Relaxed structures from a DFT study of one Ar atom in amorphous Al2O3

They can include metastable forms, forms that only their symmetry keeps from distorting, and reference structures, such as a clean host or a free molecule. Many lattices were held, and may come from another functional. Learned potentials proposed many of the starting structures, and made any amorphous part.

A cell of the film with one added Ar (44 Al, 1 Ar and 66 O atoms), relaxed in r2SCAN+rVV10:
111
Lattice="10.7622 0.0518 -0.1231 0.0518 10.4534 0.0866 -0.1231 0.0866 10.4539" pbc="T T T"
Al 6.591 7.783 0.176
O 0.36 0.478 0.276
O 4.911 6.969 0.262
O 3.114 4.451 0.495
Al 10.201 3.863 0.853
O 5.643 9.218 0.918
Al 9.287 9.564 0.891
O 2.475 7.246 1.019
Al 3.945 8.613 1.004
O 8.21 8.132 1.144
O 6.059 1.532 1.155
Al 6.928 4.922 1.234
O 8.572 4.158 1.692
O 2.958 10.07 1.703
Al 1.227 10.416 1.743
O 8.144 0.131 1.771
O 10.718 9.27 2.046
O 0.904 3.576 2.053
Al 2.671 3.862 2.085
Al 6.348 10.323 2.051
Ar 10.243 6.279 2.412
O 3.678 2.482 2.51
O 5.804 4.147 2.456
O 7.029 6.223 2.625
Al 5.581 2.375 2.658
Al 2.697 6.995 2.714
Al 7.881 7.753 2.854
O 4.062 8.055 2.852
Al 3.388 0.767 2.979
O 9.754 2.2 2.962
O 3.099 5.332 3.029
O 1.435 0.99 3.119
O 5.151 0.579 3.179
Al 8.514 1.065 3.161
O 6.681 8.94 3.281
O 7.262 2.259 3.51
Al 8.544 3.655 3.53
Al 0.494 2.803 3.763
Al 0.003 8.429 3.758
Al 6.066 5.169 3.926
O 1.487 7.408 3.85
Al 5.302 8.222 4.031
O 9.095 8.281 4.055
O 10.124 4.176 4.303
O 1.989 3.595 4.594
O 8.46 0.374 4.747
Al 3.15 4.891 4.728
O 3.171 0.325 4.798
Al 1.418 0.366 4.837
O 7.421 4.45 4.768
O 5.515 6.632 4.785
O 4.706 4.144 4.949
O 0.783 9.278 5.099
O 0.618 1.743 5.456
O 5.286 8.954 5.616
O 5.666 1.517 5.673
Al 1.539 7.608 5.686
Al 4.624 0.089 5.782
Al 10.465 5.019 5.814
Al 8.451 9.338 5.753
Al 7.451 1.392 5.856
O 2.754 6.121 5.903
O 0.047 6.732 5.95
Al 1.618 2.936 6.247
Al 4.859 2.974 6.237
O 7.684 7.818 6.198
Al 6.014 7.256 6.434
O 8.972 5.421 6.544
O 8.27 2.692 6.672
Al 7.555 4.396 6.657
O 3.239 2.451 6.821
Al 9.283 7.166 6.788
O 9.768 8.993 6.915
O 0.776 4.174 7.027
O 7.501 10.402 7.001
O 2.232 8.166 7.205
O 6.553 5.842 7.345
O 5.917 3.522 7.446
Al 3.137 6.511 7.61
O 4.647 7.468 7.63
O 4.304 10.488 7.632
O 9.932 1.177 8.133
O 1.624 0.312 8.267
Al 3.117 1.312 8.273
Al 10.152 9.849 8.397
Al 8.704 2.529 8.492
O 9.531 6.921 8.524
Al 4.737 8.984 8.484
O 8.043 4.227 8.662
Al 5.936 4.843 8.663
O 4.027 5.093 8.656
Al 1.99 9.082 8.674
Al 7.431 10.286 8.733
O 7.25 1.534 9.14
O 1.914 2.606 9.115
O 2.007 6.401 9.061
O 6.386 8.907 9.07
Al 0.423 1.698 9.411
O 4.301 2.156 9.358
Al 8.691 5.67 9.397
O 0.487 8.597 9.408
Al 3.279 3.634 9.476
Al 0.324 6.796 9.52
O 8.851 9.737 9.607
O 3.428 9.036 9.662
O 9.928 2.916 9.892
Al 5.932 2.292 10.036
O 5.969 4.04 10.285
O 7.217 6.199 10.256
O 10.26 5.519 10.353
Al 3.277 6.209 10.375

A cell of the film with one added Ar (44 Al, 1 Ar and 66 O atoms), relaxed in r2SCAN+rVV10:
111
Lattice="10.7622 0.0518 -0.1231 0.0518 10.4534 0.0866 -0.1231 0.0866 10.4539" pbc="T T T"
O 0.239 1.014 0.433
O 3.155 4.407 0.492
Al 9.195 9.488 0.849
O 8.092 8.113 0.912
O 5.601 8.943 0.89
O 6.044 1.401 1.117
O 0.16 6.236 1.074
O 2.994 7.216 1.121
Al 3.847 8.812 1.066
Al 6.96 4.794 1.19
Al 10.34 4.571 1.35
Al 1.038 0.071 1.611
O 2.846 10.184 1.621
O 10.759 9.106 1.661
O 8.164 0.083 1.795
O 8.638 4.309 1.941
Al 6.375 10.134 1.977
Al 2.756 3.862 2.118
O 0.969 3.681 2.24
O 6.58 6.218 2.292
O 3.71 2.433 2.481
O 5.883 3.97 2.464
Al 0.026 7.347 2.503
Al 5.578 2.236 2.631
Al 7.793 7.444 2.558
Al 2.934 6.99 2.847
Al 3.369 0.753 2.97
O 5.155 0.401 3.095
O 3.334 5.292 3.076
O 9.317 6.966 3.111
O 4.038 8.302 3.069
O 1.355 0.967 3.153
Al 8.467 0.98 3.232
O 9.669 2.168 3.218
O 6.868 8.79 3.213
O 1.382 7.128 3.591
O 7.18 2.165 3.667
Al 8.567 3.703 3.686
Al 0.495 2.756 3.845
Al 5.959 5.163 3.859
Al 5.435 8.343 4.085
O 10.177 4.229 4.346
Ar 10.137 9.273 4.255
O 2.002 3.517 4.658
O 7.394 4.615 4.717
O 8.11 0.191 4.768
O 3.266 0.731 4.769
Al 3.127 4.823 4.765
O 5.643 6.714 4.784
Al 1.554 0.351 4.877
O 4.707 4.166 5.042
O 1.851 9.171 5.145
Al 7.189 1.52 5.467
O 0.614 1.653 5.549
Al 1.549 7.565 5.599
O 5.454 9.095 5.675
Al 4.489 0.1 5.838
O 5.497 1.539 5.791
Al 10.422 5.16 5.813
O 2.719 6.129 5.822
O -0.016 6.867 5.965
Al 8.435 9.602 6.241
O 8.111 2.741 6.262
Al 1.527 2.944 6.322
Al 4.75 3.015 6.376
O 7.807 7.981 6.399
Al 6.076 7.305 6.462
O 8.94 5.535 6.626
Al 7.502 4.484 6.663
O 3.128 2.479 6.965
O 0.756 4.29 7.003
Al 9.412 7.256 7.023
O 7.594 0.365 7.136
O 9.868 9.194 7.198
O 2.019 7.923 7.337
O 6.558 5.911 7.447
O 5.865 3.607 7.525
O 4.545 7.465 7.497
Al 3.006 6.449 7.603
O 4.116 10.429 7.66
Al 8.247 2.222 7.97
O 1.455 0.172 8.231
Al 2.89 1.258 8.333
O 9.867 1.601 8.367
O 8.162 3.915 8.41
Al 4.689 8.921 8.45
O 3.806 4.964 8.474
Al 10.434 10.249 8.598
Al 5.688 5.035 8.74
O 9.807 6.645 8.733
Al 1.963 8.967 8.685
Al 7.402 10.278 8.872
O 6.388 8.851 8.975
O 1.698 2.627 9.119
O 7.049 1.502 9.179
Al 8.892 5.2 9.255
O 2.018 6.425 9.274
O 4.101 2.104 9.428
Al 3.101 3.604 9.42
O 8.936 9.928 9.616
Al 0.057 2.42 9.729
O 0.533 8.73 9.658
O 3.43 8.982 9.681
Al 0.43 6.974 9.871
Al 5.761 2.28 10.038
O 5.114 6.539 10.015
O 10.13 4.082 10.126
O 5.946 4.007 10.249
O 7.58 5.933 10.252
Al 3.413 6.145 10.352
Al 6.535 7.599 10.426

A cell of the film with one added Ar (44 Al, 1 Ar and 66 O atoms), relaxed in r2SCAN+rVV10:
111
Lattice="10.7622 0.0518 -0.1231 0.0518 10.4534 0.0866 -0.1231 0.0866 10.4539" pbc="T T T"
O 0.452 1.07 0.322
O 3.191 4.464 0.497
O 8.098 8.075 0.94
O 5.596 8.907 0.904
Al 9.141 9.465 0.881
O 2.996 7.213 1.038
Al 3.845 8.809 0.988
O 6.114 1.37 1.078
O 0.156 6.417 1.122
Al 6.992 4.778 1.204
Al 10.383 4.741 1.418
Al 1.093 0.128 1.625
O 2.872 10.188 1.57
O 10.741 9.265 1.714
O 8.165 0.064 1.821
O 8.691 4.362 1.982
Al 6.393 10.117 1.951
Al 2.819 3.871 2.124
O 1.009 3.763 2.224
O 6.644 6.172 2.379
O 3.76 2.42 2.501
O 5.955 3.909 2.464
Al 5.648 2.181 2.616
Al 7.824 7.445 2.628
Al 0.061 7.558 2.61
Al 2.945 6.96 2.757
Al 3.406 0.717 2.953
O 3.417 5.303 3.037
O 3.954 8.334 3.035
O 5.181 0.4 3.067
O 1.453 1.084 3.072
O 9.748 2.143 3.176
O 9.374 7.2 3.236
O 6.815 8.764 3.187
Al 8.581 0.902 3.264
O 1.429 7.05 3.58
O 7.292 2.097 3.691
Al 8.568 3.646 3.693
Al 0.54 2.824 3.821
Al 5.941 5.098 3.846
Al 5.377 8.26 3.995
O 10.168 4.228 4.365
O 2.053 3.608 4.615
Al 1.411 0.296 4.716
O 3.179 0.26 4.729
Al 3.149 4.941 4.748
O 5.32 6.615 4.688
O 0.857 9.188 4.716
O 7.353 4.523 4.768
O 8.304 10.462 4.806
O 4.687 4.201 5.049
O 0.72 1.729 5.428
Al 7.24 1.37 5.512
O 5.458 1.584 5.533
Al 1.295 7.66 5.453
O 5.606 9.088 5.562
O 7.608 7.47 5.668
Al 4.575 0.086 5.786
O 2.575 6.195 5.792
Al 10.438 5.126 5.867
O 10.609 6.916 5.933
Al 7.664 9.211 5.916
Al 1.619 2.972 6.259
Al 4.784 2.999 6.302
Al 5.962 7.044 6.317
O 8.13 2.595 6.389
Al 7.462 4.35 6.69
O 8.936 5.326 6.705
Ar 10.391 10.262 6.766
O 7.114 0.151 6.864
O 3.188 2.426 6.889
Al 9.075 7.095 6.925
O 0.803 4.25 7.011
O 2.035 8.198 7.089
O 4.54 7.483 7.399
O 5.856 3.582 7.5
O 6.576 5.87 7.461
Al 2.934 6.594 7.488
O 8.545 8.687 7.471
O 4.204 10.423 7.595
Al 8.365 2.285 8.127
Al 3.057 1.287 8.312
Al 4.793 8.928 8.402
O 1.631 0.274 8.46
O 10.013 1.826 8.52
O 3.825 5.04 8.518
Al 7.713 9.947 8.526
O 8.095 3.926 8.55
Al 2.009 8.992 8.633
O 9.807 6.631 8.722
Al 5.729 5.033 8.791
O 7.205 1.303 9.047
O 6.428 8.807 9.024
O 1.866 2.753 9.148
O 2.011 6.631 9.126
Al -0.068 0.147 9.275
Al 8.901 5.24 9.292
O 4.256 2.083 9.384
Al 3.314 3.609 9.484
O 3.502 8.939 9.601
O 0.601 8.823 9.673
O 9.104 10.041 9.683
Al 0.249 2.701 9.766
Al 5.957 2.167 9.943
Al 0.386 7.067 9.853
O 5.149 6.521 10.017
O 5.976 3.932 10.247
O 10.204 4.241 10.186
Al 3.411 6.174 10.215
O 7.57 5.927 10.283
Al 6.534 7.614 10.432

A cell of the film (44 Al and 66 O atoms), relaxed in r2SCAN+rVV10:
110
Lattice="10.7622 0.0518 -0.1231 0.0518 10.4534 0.0866 -0.1231 0.0866 10.4539" pbc="T T T"
O 4.807 6.992 0.089
Al 6.51 7.62 0.062
O 0.527 1.005 0.312
O 3.029 4.369 0.398
O 5.599 9.146 0.868
Al 9.146 9.415 0.898
O 0.042 6.147 1.017
O 2.526 7.207 1.002
O 8.087 8.024 0.965
Al 3.886 8.579 0.96
Al 10.362 4.549 1.137
O 5.978 1.422 1.198
Al 6.933 4.832 1.158
Al 1.119 0.105 1.615
O 2.866 10.031 1.737
O 8.1 0.07 1.767
O 8.644 4.274 1.773
O 10.663 9.374 1.91
Al 2.701 3.817 2.042
Al 6.309 10.197 2.048
O 0.939 3.646 2.229
O 6.743 6.17 2.429
O 5.862 3.969 2.46
O 3.64 2.417 2.599
Al 5.531 2.245 2.708
Al 2.717 6.891 2.688
Al 7.818 7.527 2.656
O 4.051 7.998 2.898
Al 3.321 0.671 3.028
O 9.717 2.167 3.148
O 3.174 5.228 3.053
O 5.1 0.443 3.218
Al 8.562 0.931 3.171
O 1.38 1.026 3.179
O 6.747 8.815 3.205
Al 10.744 8.287 3.346
Al 8.562 3.643 3.511
O 9.245 7.557 3.566
O 7.242 2.083 3.659
Al 5.989 5.153 3.837
O 1.418 7.239 3.753
Al 0.497 2.825 3.872
Al 5.356 8.199 4.027
O 10.096 4.259 4.248
O 7.438 4.547 4.636
O 8.436 0.124 4.716
O 3.069 0.159 4.81
Al 3.115 4.838 4.784
O 5.648 6.637 4.81
Al 1.303 0.305 4.864
O 1.789 3.733 4.948
O 0.605 9.204 4.88
O 4.7 4.133 5.01
Al 7.309 1.393 5.463
O 0.615 1.704 5.607
Al 1.501 7.644 5.569
O 5.449 8.989 5.608
O 5.549 1.486 5.67
Al 10.457 5.141 5.672
O 2.719 6.163 5.84
Al 4.598 10.479 5.857
O 0.048 6.795 6.035
Al 8.587 9.518 6.178
O 8.15 2.694 6.289
Al 4.844 2.973 6.344
Al 7.507 4.444 6.448
O 7.88 7.929 6.407
Al 6.129 7.287 6.463
Al 1.477 2.916 6.594
O 9.023 5.424 6.666
O 3.221 2.409 6.839
O 7.619 0.259 7.042
O 2.246 8.248 7.048
Al 9.465 7.246 7.075
O 0.35 4.162 7.202
O 6.634 5.813 7.302
O 9.923 9.123 7.257
O 6.005 3.517 7.495
Al 3.124 6.585 7.526
O 4.671 7.479 7.578
O 4.264 10.449 7.609
Al 8.207 2.246 8.02
O 1.467 0.128 8.177
Al 2.978 1.15 8.243
Al 9.828 4.796 8.341
O 9.847 1.578 8.354
O 8.233 3.974 8.525
O 3.651 5.112 8.528
Al 4.708 8.968 8.497
Al 10.456 10.228 8.645
O 1.763 2.642 8.723
O 10.017 6.548 8.654
Al 1.931 8.855 8.68
Al 6.57 4.846 8.82
Al 7.439 10.23 8.82
O 6.403 8.853 8.998
O 7.019 1.444 9.142
O 2.007 6.833 9.052
Al 3.176 3.611 9.302
O 4.083 2.07 9.414
Al 0.24 2.311 9.592
O 3.388 9.163 9.642
O 0.492 8.8 9.731
O 8.94 9.939 9.665
O 10.446 3.977 9.896
Al 0.416 7.051 10.04
Al 5.733 2.181 10.077
O 7.024 6.045 10.132
Al 3.243 6.154 10.229
O 6.02 3.882 10.257

A cell of the film (44 Al and 66 O atoms), relaxed in r2SCAN+rVV10:
110
Lattice="10.7622 0.0518 -0.1231 0.0518 10.4534 0.0866 -0.1231 0.0866 10.4539" pbc="T T T"
O 0.275 1.062 0.372
O 3.08 4.441 0.447
Al 9.155 9.488 0.849
O 8.109 8.075 0.927
O 5.594 8.954 0.86
Al 3.835 8.812 1.017
O 6.024 1.409 1.104
O 2.989 7.204 1.067
Al 6.994 4.794 1.168
O 0.154 6.353 1.192
Al 10.361 4.645 1.305
Al 1.022 0.121 1.583
O 2.818 10.158 1.625
O 8.125 0.104 1.744
O 10.694 9.227 1.751
O 8.684 4.384 1.952
Al 6.339 10.156 1.963
Al 2.75 3.866 2.092
O 0.962 3.743 2.243
O 6.637 6.209 2.308
O 3.691 2.429 2.527
O 5.965 3.942 2.49
Al 10.756 7.577 2.53
Al 5.578 2.217 2.644
Al 7.793 7.495 2.602
Al 2.931 6.967 2.795
Al 3.312 0.716 2.999
O 3.329 5.285 3.047
O 5.101 0.414 3.1
O 1.358 1.02 3.122
O 9.694 2.232 3.137
O 4.025 8.271 3.07
Al 8.563 0.968 3.164
O 6.821 8.834 3.194
O 9.302 7.237 3.32
O 1.429 7.214 3.618
O 7.216 2.059 3.683
Al 8.596 3.702 3.685
Al 0.506 2.804 3.843
Al 6.018 5.149 3.873
Al 5.427 8.315 4.076
O 10.164 4.221 4.438
O 8.459 0.121 4.682
O 2.031 3.518 4.652
Al 3.141 4.841 4.748
O 3.076 0.233 4.78
Al 1.281 0.264 4.807
O 7.451 4.611 4.769
O 5.695 6.701 4.781
O 4.727 4.16 5.009
O 0.606 9.212 4.989
Al 7.277 1.337 5.453
O 0.59 1.697 5.504
Al 1.31 7.677 5.486
O 5.512 1.466 5.693
O 5.506 9.064 5.667
O 2.659 6.158 5.754
O 10.711 6.802 5.948
Al 4.535 10.49 5.915
Al 10.416 5.065 5.956
Al 8.72 9.506 6.121
O 8.044 2.668 6.292
Al 1.575 2.903 6.299
Al 4.793 2.96 6.308
O 7.923 7.932 6.37
Al 6.152 7.317 6.451
Al 7.457 4.409 6.709
O 3.177 2.385 6.879
O 7.681 0.219 6.991
O 8.995 5.394 6.967
O 0.814 4.21 7.066
Al 9.455 7.244 7.141
O 2.105 8.131 7.083
O 9.956 9.121 7.31
O 6.578 5.9 7.442
O 5.807 3.627 7.504
Al 2.998 6.554 7.463
O 4.573 7.464 7.468
O 4.191 10.421 7.662
Al 8.245 2.164 7.984
O 1.491 0.152 8.214
Al 2.927 1.227 8.31
O 9.884 1.6 8.349
Al 4.725 8.906 8.449
O 8.062 3.792 8.535
O 3.76 5.038 8.504
Al 1.963 8.908 8.638
Al 7.451 10.177 8.743
Al 10.488 10.274 8.663
Al 5.686 5.059 8.758
O 9.829 6.724 8.847
O 6.434 8.772 8.936
O 6.972 1.377 9.053
O 1.736 2.614 9.061
Al 8.901 5.194 9.084
O 2.014 6.67 9.147
O 4.114 2.106 9.4
Al 3.119 3.602 9.398
O 3.441 8.986 9.642
O 8.943 9.935 9.614
Al 0.089 2.473 9.672
O 0.587 8.808 9.742
Al 5.782 2.252 9.996
O 5.122 6.544 10.008
Al 0.434 7.066 9.983
O 10.192 4.16 10.066
O 7.574 5.907 10.177
Al 3.395 6.163 10.23
O 5.912 3.99 10.257
Al 6.567 7.567 10.41
